Relaxed structures: I41/amd SrCu2O2(100) on P63mc ZnO(10-10)

1 cell of SrCu2O2(100) on 3 of ZnO(10-10), with [010] along [0001]; the film is strained by −1.4% and −4.0% in the plane and +2.6% along its normal. The learned potential PET-MAD placed the film on the substrate, for up to three pairs of terminations. DFT then relaxed up to 6 Å on each side of the interface, with the rest of the substrate held and the rest of the film rigid, and the same atoms of each slab alone.

The interface (28 Cu, 76 O, 14 Sr and 48 Zn atoms), relaxed in r2SCAN+rVV10:
166
Lattice="0 5.2019 0 -9.6961 0 0 0 0 53.76" pbc="T T F"
O -8.083 3.217 6.803
O -4.851 3.217 6.803
O -1.619 3.217 6.803
Zn -8.087 5.027 7.127
Zn -4.855 5.027 7.127
Zn -1.623 5.027 7.127
Zn -6.467 2.608 7.605
Zn -3.235 2.608 7.605
Zn -0.003 2.608 7.605
O -6.471 0.644 7.732
O -3.239 0.644 7.732
O -0.007 0.644 7.732
O -6.465 3.235 9.562
O -3.233 3.235 9.562
O -0.001 3.235 9.562
Zn -6.465 5.194 9.634
Zn -3.233 5.194 9.634
Zn -0.001 5.194 9.634
O -8.081 0.644 10.511
O -4.849 0.644 10.511
O -1.617 0.644 10.511
Zn -8.081 2.624 10.479
Zn -4.849 2.624 10.479
Zn -1.617 2.624 10.479
Zn -8.08 0.002 12.365
Zn -4.848 0.002 12.365
Zn -1.616 0.002 12.365
O -8.08 3.228 12.365
O -4.848 3.228 12.365
O -1.616 3.228 12.365
O -6.464 0.627 13.298
O -3.232 0.627 13.298
O 0 0.627 13.298
Zn -6.464 2.603 13.298
Zn -3.232 2.603 13.298
Zn 0 2.603 13.298
Zn -6.464 0.002 15.164
Zn -3.232 0.002 15.164
Zn 0 0.002 15.164
O -6.464 3.228 15.164
O -3.232 3.228 15.164
O 0 3.228 15.164
O -8.08 0.627 16.097
O -4.848 0.627 16.097
O -1.616 0.627 16.097
Zn -8.08 2.603 16.097
Zn -4.848 2.603 16.097
Zn -1.616 2.603 16.097
Zn -8.08 0.002 17.963
Zn -4.848 0.002 17.963
Zn -1.616 0.002 17.963
O -8.08 3.228 17.963
O -4.848 3.228 17.963
O -1.616 3.228 17.963
O -6.464 0.627 18.896
O -3.232 0.627 18.896
O 0 0.627 18.896
Zn -6.464 2.603 18.896
Zn -3.232 2.603 18.896
Zn 0 2.603 18.896
Zn -6.464 0.002 20.762
Zn -3.232 0.002 20.762
Zn 0 0.002 20.762
O -6.464 3.228 20.762
O -3.232 3.228 20.762
O 0 3.228 20.762
O -8.08 0.627 21.695
O -4.848 0.627 21.695
O -1.616 0.627 21.695
Zn -8.08 2.603 21.695
Zn -4.848 2.603 21.695
Zn -1.616 2.603 21.695
O -1.536 3.23 23.546
Zn -4.867 5.175 23.529
Zn -1.529 5.2 23.545
O -8.138 3.207 23.593
O -4.876 3.202 23.573
Zn -8.117 5.193 23.58
O -3.214 0.633 24.329
Zn -3.17 2.59 24.355
O -6.462 0.593 24.47
Zn -6.525 2.561 24.455
O -9.686 0.6 24.581
Zn -0.024 2.578 24.644
Zn -3.139 5.189 26.149
O -3.146 3.234 26.218
Zn -6.378 5.143 26.333
O -6.475 3.158 26.386
O -0.098 3.171 26.54
Zn -0.059 5.167 26.517
Zn -4.75 2.415 26.746
O -8.03 0.569 27.195
O -4.723 0.587 27.164
O -1.703 0.615 27.258
Zn -8.12 2.549 27.356
Zn -1.752 2.555 27.542
Cu -7.129 0.154 28.812
O -2.998 2.761 29.159
Sr -3.094 0.129 29.262
O -8.029 2.748 29.349
Cu -9.314 1.447 29.728
Cu -9.29 4.053 29.703
O -5.64 0.029 29.947
Sr -5.586 2.679 29.903
O -0.807 0.131 30.157
Cu -2.004 2.724 30.751
Cu -6.85 0.072 31.339
O -5.874 2.681 32.392
O -1.083 2.703 32.376
O -8.189 0.094 32.609
Sr -0.995 0.099 32.569
Cu -4.595 1.381 32.571
Sr -8.295 2.695 32.613
Cu -4.591 3.979 32.571
O -3.361 0.082 32.819
Cu -2.257 2.69 33.806
Cu -6.997 0.099 34
O -5.749 0.117 35.342
Sr -3.313 0.087 35.343
O -0.939 0.085 35.345
Cu -9.371 1.392 35.343
O -8.102 2.694 35.343
Sr -5.726 2.7 35.343
O -3.294 2.667 35.344
Cu -9.364 3.994 35.343
Cu -6.944 0.095 36.734
Cu -2.097 2.695 36.732
O -8.142 0.066 38.122
O -3.254 0.093 38.122
Sr -0.878 0.1 38.122
Cu -4.516 1.393 38.122
Sr -8.162 2.688 38.121
O -5.787 2.686 38.124
O -0.901 2.718 38.121
Cu -4.523 3.993 38.122
Cu -6.945 0.094 39.51
Cu -2.096 2.695 39.513
O -5.749 0.117 40.9
Sr -3.313 0.087 40.9
O -0.939 0.085 40.903
Cu -9.371 1.392 40.901
O -8.102 2.694 40.901
Sr -5.726 2.7 40.9
O -3.294 2.667 40.901
Cu -9.364 3.994 40.901
Cu -6.999 0.1 42.231
Cu -2.146 2.687 42.332
O -3.289 0.087 43.569
O -8.113 0.087 43.663
Sr -0.906 0.089 43.691
Cu -4.548 1.396 43.694
Sr -8.236 2.691 43.683
O -5.839 2.689 43.746
Cu -4.549 3.982 43.694
O -1 2.692 43.758
Cu -6.591 0.09 44.795
Cu -2.262 2.692 45.121
O -1.042 0.087 46.234
O -8.261 2.689 46.29
Cu -9.537 1.415 46.443
Sr -5.846 2.686 46.43
O -3.486 2.686 46.449
Cu -9.538 3.962 46.443
Sr -3.349 0.086 46.517
O -5.809 0.085 46.551
Cu -7.641 0.083 46.967

The strained slab of I41/amd SrCu2O2(100) alone (28 Cu, 28 O and 14 Sr atoms), relaxed in r2SCAN+rVV10:
70
Lattice="0 5.2019 0 -9.6961 0 0 0 0 30.72" pbc="T T F"
Cu -7.642 0.073 6.572
O -5.809 0.073 6.914
Sr -3.365 0.074 7.021
Cu -9.544 1.391 7.029
Sr -5.856 2.674 7.043
O -3.499 2.675 7.034
Cu -9.544 3.959 7.028
O -1.048 0.074 7.231
O -8.282 2.675 7.158
Cu -2.253 2.676 8.353
Cu -6.567 0.074 8.704
O -5.836 2.676 9.674
O -0.993 2.676 9.719
O -8.118 0.075 9.813
Sr -0.906 0.074 9.825
Cu -4.552 1.381 9.775
Sr -8.233 2.677 9.812
Cu -4.551 3.969 9.774
O -3.295 0.074 9.921
Cu -2.156 2.67 11.142
Cu -7.006 0.085 11.256
O -5.749 0.103 12.585
Sr -3.313 0.073 12.585
O -0.939 0.071 12.587
Cu -9.371 1.378 12.586
O -8.102 2.68 12.586
Sr -5.726 2.686 12.585
O -3.294 2.653 12.586
Cu -9.364 3.98 12.586
Cu -6.944 0.081 13.976
Cu -2.097 2.681 13.974
O -8.142 0.052 15.364
O -3.254 0.079 15.364
Sr -0.877 0.086 15.364
Cu -4.516 1.379 15.364
Sr -8.161 2.674 15.363
O -5.787 2.672 15.366
O -0.901 2.704 15.363
Cu -4.523 3.979 15.364
Cu -6.945 0.08 16.752
Cu -2.096 2.681 16.755
O -5.749 0.103 18.142
Sr -3.313 0.073 18.142
O -0.939 0.071 18.145
Cu -9.371 1.378 18.143
O -8.102 2.68 18.143
Sr -5.726 2.686 18.142
O -3.294 2.653 18.143
Cu -9.364 3.98 18.143
Cu -6.999 0.086 19.473
Cu -2.146 2.673 19.574
O -3.289 0.073 20.811
O -8.113 0.073 20.905
Sr -0.906 0.075 20.933
Cu -4.548 1.381 20.936
Sr -8.236 2.676 20.925
Cu -4.548 3.968 20.937
O -5.839 2.675 20.988
O -1 2.678 21
Cu -6.591 0.076 22.037
Cu -2.262 2.678 22.363
O -1.042 0.073 23.477
O -8.26 2.675 23.532
Cu -9.537 1.401 23.685
Sr -5.846 2.672 23.672
O -3.485 2.672 23.691
Cu -9.538 3.948 23.685
O -5.809 0.071 23.793
Sr -3.349 0.072 23.759
Cu -7.641 0.069 24.209
